Relaxed structures from a DFT study of the aqueous equilibrium [SiO(OH)3]⁻ + C2H5NO2 ⇌ [Si(C2H3NO2)(OH)3]⁻ + H2O; ligand, in any protonation state: acetohydroxamate

They can include metastable forms and fragments. Learned potentials proposed many of the starting structures.

A dissolved species (2 C, 8 H, 1 N, 6 O and 1 Si atoms, charge -1, singlet), relaxed in B3LYP-D4 in a continuum of water:
18
pbc="F F F"
Si 0.793 1.384 -0.912
C -1.353 -2.236 1.645
C -0.323 -1.623 0.733
O 0.905 -1.826 0.888
N -0.793 -0.844 -0.244
O 0.013 -0.302 -1.2
H -1.259 -3.332 1.595
H -1.142 -1.927 2.68
H -2.379 -1.949 1.38
O 1.767 0.755 0.304
O 1.552 2.95 -0.829
O 1.222 1.285 -2.539
O -0.744 1.938 -0.474
H -1.791 -0.664 -0.347
H 1.61 -0.194 0.497
H 1.787 3.207 0.072
H 0.872 0.494 -2.972
H -0.739 2.885 -0.276

A dissolved species (2 C, 6 H, 1 N, 5 O and 1 Si atoms, charge -1, singlet), relaxed in B3LYP-D4 in a continuum of water:
15
pbc="F F F"
Si -1.295 -0.318 0.196
C 2.615 0.501 -0.581
C 1.285 0.184 0.018
O 0.251 -0.002 -0.775
N 1.123 0.084 1.301
O -0.243 -0.23 1.554
H 3.375 0.63 0.201
H 2.924 -0.311 -1.259
H 2.546 1.425 -1.177
O -2.635 -0.693 1.209
O -1.974 1.104 -0.397
O -1.497 -1.709 -0.726
H -2.796 -0.05 1.912
H -1.385 1.59 -0.991
H -2.293 -2.203 -0.484

A dissolved species (2 C, 6 H, 1 N, 5 O and 1 Si atoms, charge -1, singlet), relaxed in B3LYP-D4 in a continuum of water:
15
pbc="F F F"
Si -0.163 -0.304 2.078
C 0.595 0.741 -2.498
C -0.161 0.307 -1.271
O -1.29 0.753 -0.988
N 0.473 -0.582 -0.488
O -0.157 -1.172 0.584
H -0.008 0.488 -3.384
H 0.714 1.835 -2.47
H 1.581 0.267 -2.581
O 1.264 0.084 2.579
O -1.219 0.939 1.785
O -1.025 -1.361 3.023
H 1.37 -0.996 -0.739
H -1.473 0.994 0.837
H -0.5 -1.993 3.535

A dissolved species (2 C, 6 H, 1 N, 5 O and 1 Si atoms, charge -1, singlet), relaxed in B3LYP-D4 in a continuum of water:
15
pbc="F F F"
Si 0.02 0.686 -1.033
C -0.155 -1.239 2.529
C -0.152 -0.838 1.092
O -0.041 0.436 0.78
N -0.262 -1.711 0.139
O -0.24 -1.015 -1.102
H 0.783 -0.915 3.01
H -0.258 -2.327 2.631
H -0.987 -0.743 3.054
O -1.193 1.837 -0.853
O 1.604 1.238 -0.863
O -0.048 0.781 -2.762
H -1.477 2.211 -1.699
H 1.985 1.53 -1.703
H 0.419 0.069 -3.221

A dissolved species with 12 outer waters (2 C, 30 H, 1 N, 17 O and 1 Si atoms, charge -1, singlet), relaxed in B3LYP-D4 in a continuum of water:
51
pbc="F F F"
Si 0.005 -0.325 0.098
C -1.109 -2.898 3.043
C -0.712 -2.23 1.772
O -0.492 -0.935 1.762
N -0.575 -2.886 0.663
O -0.197 -1.972 -0.356
H -0.331 -2.736 3.804
H -1.254 -3.975 2.889
H -2.043 -2.452 3.419
O -1.291 0.725 0.146
O 1.455 0.173 0.795
O 0.456 0.094 -1.517
H -1.454 1.297 -0.637
H 2.045 0.634 0.181
H 1.156 -0.451 -1.946
O 2.212 -1.543 -2.908
H 1.496 -2.216 -3.025
H 2.37 -1.184 -3.794
O 2.126 0.714 3.384
H 1.224 0.832 3.76
H 1.928 0.435 2.457
O -1.319 0.317 -3.55
H -0.672 0.194 -2.808
H -1.844 1.08 -3.252
O -1.134 2.801 1.982
H -1.262 2.057 1.35
H -0.316 3.237 1.653
O 0.053 -3.242 -2.765
H -0.076 -2.775 -1.905
H -0.699 -2.932 -3.322
O 3.147 3.107 2.617
H 2.788 2.256 2.988
H 3.21 3.709 3.374
O 0.912 2.83 -1.727
H 0.875 1.847 -1.663
H 1.085 3.145 -0.811
O -2.061 -2.201 -4.239
H -1.911 -1.254 -3.987
H -2.906 -2.441 -3.83
O -0.627 0.858 3.914
H -0.667 0.127 3.261
H -0.809 1.65 3.355
O -1.816 2.598 -1.865
H -2.307 3.339 -1.48
H -0.866 2.876 -1.868
O 1.204 3.866 0.874
H 1.226 4.833 0.815
H 1.942 3.625 1.495
O -0.825 -5.262 -0.799
H -0.565 -4.84 -1.639
H -0.776 -4.505 -0.162

A dissolved species with 12 outer waters (2 C, 32 H, 1 N, 18 O and 1 Si atoms, charge -1, singlet), relaxed in B3LYP-D4 in a continuum of water:
54
pbc="F F F"
Si 0.528 0.111 0.534
C -2.116 -3.927 1.52
C -0.926 -3.126 1.073
O 0.234 -3.358 1.507
N -1.164 -2.146 0.206
O -0.154 -1.405 -0.335
H -1.923 -4.991 1.317
H -2.235 -3.808 2.608
H -3.042 -3.621 1.017
O 1.271 -0.845 1.695
O 1.05 1.607 1.211
O 1.368 0.374 -0.905
O -1.093 0.571 0.772
H -2.106 -1.946 -0.153
H 1.059 -1.805 1.615
H 2.021 1.761 1.235
H 1.273 -0.296 -1.606
H -1.15 1.432 1.213
O 4.009 -0.702 1.726
H 4.324 -0.933 2.612
H 3.025 -0.795 1.769
O 0.525 -1.568 -2.97
H 0 -0.812 -3.323
H 0.145 -1.719 -2.076
O 1.869 2.702 -2.143
H 1.659 1.827 -1.719
H 1.693 2.587 -3.089
O 0.158 3.787 -0.194
H 0.423 3.033 0.393
H 0.687 3.612 -1
O -3.921 -1.263 -0.632
H -3.925 -1.02 0.319
H -3.596 -0.451 -1.072
O 4.463 2.86 -1.256
H 3.559 2.873 -1.657
H 4.751 3.786 -1.252
O -2.488 1.012 -1.552
H -1.954 0.786 -0.754
H -2.615 1.986 -1.453
O -2.461 3.71 -0.994
H -1.512 3.753 -0.702
H -2.524 4.331 -1.735
O -0.917 0.688 -3.754
H -1.481 0.828 -2.949
H -0.271 1.411 -3.729
O 3.797 2.046 1.329
H 4.02 1.093 1.435
H 4.088 2.297 0.422
O 0.639 -5.243 3.443
H 0.459 -4.583 2.729
H 0.069 -5.996 3.229
O -3.327 -0.546 2.023
H -2.492 -0.187 1.645
H -3.777 0.223 2.405

A dissolved species with 12 outer waters (27 H, 16 O and 1 Si atoms, charge -1, singlet), relaxed in B3LYP-D4 in a continuum of water:
44
pbc="F F F"
Si 0.494 -0.645 -1.071
O -0.621 -1.557 -1.885
O 1.582 -1.717 -0.439
O -0.168 0.308 0.029
O 1.316 0.219 -2.22
H -1.156 -2.178 -1.318
H 2.321 -1.332 0.111
H 0.789 0.942 -2.654
O 2.108 -0.142 3.318
H 1.151 -0.177 3.068
H 2.232 0.732 3.717
O -1.876 -3.285 -0.238
H -2.208 -2.774 0.539
H -1.038 -3.694 0.08
O -1.016 3.672 -1.146
H -1.696 3.014 -0.882
H -0.271 3.467 -0.538
O -2.728 -1.817 1.947
H -2.927 -2.39 2.702
H -1.944 -1.282 2.229
O -2.456 0.262 -3.019
H -2.678 0.677 -2.155
H -1.868 -0.479 -2.751
O 0.971 2.629 0.517
H 0.93 2.796 1.47
H 0.543 1.726 0.378
O 3.268 1.67 -0.723
H 2.734 1.177 -1.382
H 2.577 2.152 -0.214
O -0.316 2.08 -3.348
H -0.519 2.716 -2.621
H -1.108 1.495 -3.373
O -0.529 -0.247 2.515
H -0.917 0.559 2.89
H -0.378 -0.033 1.53
O 3.523 -0.536 0.981
H 3.534 0.3 0.459
H 3.055 -0.321 1.824
O -2.51 1.397 -0.475
H -1.642 0.941 -0.237
H -3.122 1.211 0.251
O 0.678 -4.124 0.489
H 1.065 -3.261 0.199
H 0.821 -4.154 1.447

A dissolved species with 12 outer waters (29 H, 17 O and 1 Si atoms, charge -1, singlet), relaxed in B3LYP-D4 in a continuum of water:
47
pbc="F F F"
Si 0.016 -0.095 -0.515
O 1.571 0.465 -0.861
O -0.25 -1.764 -0.367
O -1.268 0.963 -0.196
O -0.35 -0.171 -2.244
O 0.403 0.063 1.242
H 1.839 0.525 -1.802
H -0.044 -2.162 0.506
H -1.799 1.23 -0.976
H -1.218 -0.553 -2.463
H 1.203 -0.419 1.502
O -3.288 -0.133 1.331
H -2.602 0.333 0.792
H -2.763 -0.448 2.098
O -3.084 -1.021 -2.786
H -3.528 -1.525 -3.483
H -3.164 -1.557 -1.952
O 3.769 0.164 0.688
H 3.784 0.965 1.261
H 2.974 0.293 0.108
O 3.623 2.429 2.317
H 2.634 2.504 2.311
H 3.853 2.214 3.234
O -1.256 -0.934 3.076
H -1.091 -0.505 3.929
H -0.652 -0.477 2.42
O 0.359 -3.05 2.087
H 1.243 -2.628 2.187
H -0.237 -2.471 2.606
O 2.823 -1.756 2.342
H 2.943 -1.407 3.237
H 3.226 -1.071 1.741
O -2.968 -2.299 -0.41
H -1.984 -2.222 -0.417
H -3.231 -1.599 0.233
O 0.911 2.539 2.082
H 0.407 2.662 2.899
H 0.682 1.616 1.768
O 0.084 1.865 -3.878
H -0.35 1.661 -4.72
H -0.163 1.111 -3.263
O 2.624 0.938 -3.441
H 2.765 0.138 -3.969
H 1.772 1.313 -3.771
O -3.091 1.658 -2.228
H -3.221 0.716 -2.492
H -3.906 1.902 -1.764

A dissolved species with 12 outer waters (2 C, 29 H, 1 N and 14 O atoms, singlet), relaxed in B3LYP-D4 in a continuum of water:
46
pbc="F F F"
C 2.871 1.864 0.088
C 1.766 1.007 0.641
O 1.009 1.418 1.55
N 1.647 -0.204 0.091
O 0.663 -1.075 0.506
H 2.418 2.759 -0.366
H 3.477 1.342 -0.662
H 3.512 2.193 0.919
H 2.248 -0.554 -0.681
H -0.192 -0.787 0.038
O -2.273 3.461 2.805
H -2.174 2.509 2.561
H -3.039 3.772 2.299
O 0.891 -3.853 0.029
H 0.867 -2.893 0.222
H -0.054 -4.101 -0.116
O 3.19 -1.249 -2.031
H 2.887 -2.181 -2.181
H 2.981 -0.781 -2.853
O -1.519 -0.16 -0.573
H -1.791 0.288 0.262
H -1.218 0.564 -1.186
O -1.745 -4.525 -0.42
H -2.209 -3.727 -0.782
H -2.215 -4.739 0.4
O -0.069 4.177 -1.092
H -0.014 4.171 -0.099
H -0.76 4.822 -1.304
O -1.644 0.925 1.967
H -1.624 0.092 2.482
H -0.683 1.096 1.808
O 0.203 4.055 1.61
H 0.596 3.152 1.648
H -0.681 3.946 2.029
O 2.345 -3.848 -2.259
H 1.744 -3.977 -3.008
H 1.768 -3.908 -1.451
O -2.914 -2.308 -1.52
H -3.852 -2.2 -1.303
H -2.472 -1.493 -1.176
O -0.553 1.739 -2.223
H -1.128 1.919 -2.982
H -0.402 2.624 -1.8
O -0.67 -1.534 3.015
H -0.074 -1.418 2.247
H -1.116 -2.379 2.853

A dissolved species (2 C, 8 H, 1 N, 6 O and 1 Si atoms, charge -1, singlet), relaxed in B3LYP-D4 in a continuum of water:
18
pbc="F F F"
Si 1.19 -0.288 1.316
C -2.136 0.767 -2.132
C -0.884 0.126 -1.595
O 0.207 0.179 -2.211
N -1.002 -0.494 -0.417
O 0.027 -1.185 0.15
H -3.001 0.628 -1.469
H -1.952 1.843 -2.272
H -2.361 0.333 -3.119
O 2.231 0.456 2.494
O 1.789 0.643 0.051
O -0.18 0.231 2.155
O 1.867 -1.813 1.57
H -1.887 -0.515 0.087
H 3.171 0.369 2.289
H 1.397 0.432 -0.821
H 1.475 -2.506 1.018
H 0.048 0.794 2.908

A dissolved species (2 C, 6 H, 1 N, 5 O and 1 Si atoms, charge -1, singlet), relaxed in B3LYP-D4 in a continuum of water:
15
pbc="F F F"
Si 1.84 -0.699 0.766
C -2.02 1.274 -1.2
C -1.154 0.194 -0.61
O -1.03 -0.928 -1.139
N -0.502 0.528 0.517
O 0.203 -0.41 1.238
H -3.058 0.906 -1.234
H -1.985 2.21 -0.627
H -1.694 1.462 -2.234
O 1.681 -1.415 -0.72
O 2.754 0.564 0.839
O 2.214 -1.943 1.8
H -0.642 1.419 0.99
H 2.645 -1.688 2.628
H 0.746 -1.474 -1.012

A dissolved species with 12 outer waters (2 C, 30 H, 1 N, 17 O and 1 Si atoms, charge -1, singlet), relaxed in B3LYP-D4 in a continuum of water:
51
pbc="F F F"
Si 0.304 0.808 0.105
C -3.718 0.168 0.062
C -2.259 0.265 -0.224
O -1.508 1.068 0.476
N -1.702 -0.446 -1.163
O -0.321 -0.123 -1.206
H -4.184 1.159 -0.053
H -3.869 -0.154 1.105
H -4.204 -0.545 -0.617
O 0.456 2.472 0.129
O 0.516 0.026 1.572
O 1.897 0.516 -0.468
H 1.353 2.855 -0.019
H -0.285 -0.103 2.137
H 2.049 -0.444 -0.598
O 3.931 1.464 1.054
H 3.243 1.043 0.474
H 3.514 1.414 1.943
O 2.012 -2.311 -0.741
H 2.572 -2.801 -0.121
H 1.084 -2.605 -0.549
O 2.911 3.721 -0.098
H 3.41 3.019 0.391
H 2.896 4.485 0.498
O -1.988 -1.62 -3.677
H -2.065 -1.248 -2.76
H -1.151 -1.21 -3.988
O -0.824 -4.006 -3.105
H -1.291 -4.776 -3.463
H -1.346 -3.206 -3.382
O -0.61 -3.128 -0.467
H -0.705 -3.581 -1.335
H -1.133 -2.31 -0.583
O 0.616 -0.466 -3.8
H 1.091 -1.327 -3.75
H 0.369 -0.281 -2.866
O -0.408 3.7 2.397
H -0.097 3.256 1.567
H 0.37 3.717 2.976
O -1.606 -0.367 3.258
H -1.925 0.558 3.419
H -1.28 -0.676 4.116
O -2.428 2.221 3.501
H -2.546 2.543 4.407
H -1.691 2.768 3.126
O 1.786 -3.006 -3.44
H 0.926 -3.477 -3.398
H 1.997 -2.821 -2.497
O 2.303 1.119 3.328
H 1.638 0.719 2.711
H 1.9 1.952 3.615

A dissolved species with 12 outer waters (2 C, 32 H, 1 N, 18 O and 1 Si atoms, charge -1, singlet), relaxed in B3LYP-D4 in a continuum of water:
54
pbc="F F F"
Si 0.287 -0.603 0.774
C -3.105 -1.048 -2.735
C -1.745 -1.206 -2.121
O -0.698 -0.825 -2.719
N -1.7 -1.746 -0.91
O -0.53 -1.982 -0.251
H -3.907 -1.415 -2.079
H -3.27 0.017 -2.955
H -3.132 -1.598 -3.688
O 1.103 0.6 1.737
O 0.844 0.071 -0.655
O -1.255 -0.205 1.32
O 1.176 -1.814 1.514
H -2.547 -1.994 -0.389
H 0.759 1.506 1.567
H 0.459 -0.322 -1.47
H 0.903 -2.738 1.347
H -1.306 0.367 2.127
O 1.493 2.603 -1.251
H 1.324 1.657 -1.003
H 2.467 2.71 -1.151
O 0.034 3.131 1.045
H 0.601 3.125 0.239
H -0.838 2.836 0.703
O -1.549 1.238 3.626
H -0.71 0.98 4.078
H -2.255 0.824 4.145
O 3.875 -1.919 0.895
H 2.911 -1.917 1.104
H 3.925 -2.178 -0.038
O 0.15 -4.387 0.703
H -0.518 -4.701 1.331
H -0.281 -3.637 0.226
O -0.935 2.085 -2.689
H -0.063 2.4 -2.378
H -0.809 1.126 -2.821
O 4.207 2.64 -0.661
H 4.109 1.951 0.049
H 4.75 2.222 -1.346
O 0.992 0.508 4.407
H 1.118 0.472 3.419
H 1.063 -0.411 4.706
O 3.796 0.85 1.346
H 4.012 -0.083 1.129
H 2.817 0.813 1.496
O -3.253 -2.049 1.567
H -4.088 -1.562 1.63
H -2.553 -1.351 1.563
O -2.276 1.975 -0.201
H -1.848 1.983 -1.087
H -2.017 1.12 0.202
O -0.744 -0.288 -5.433
H -0.752 -0.477 -4.466
H -0.49 0.645 -5.492
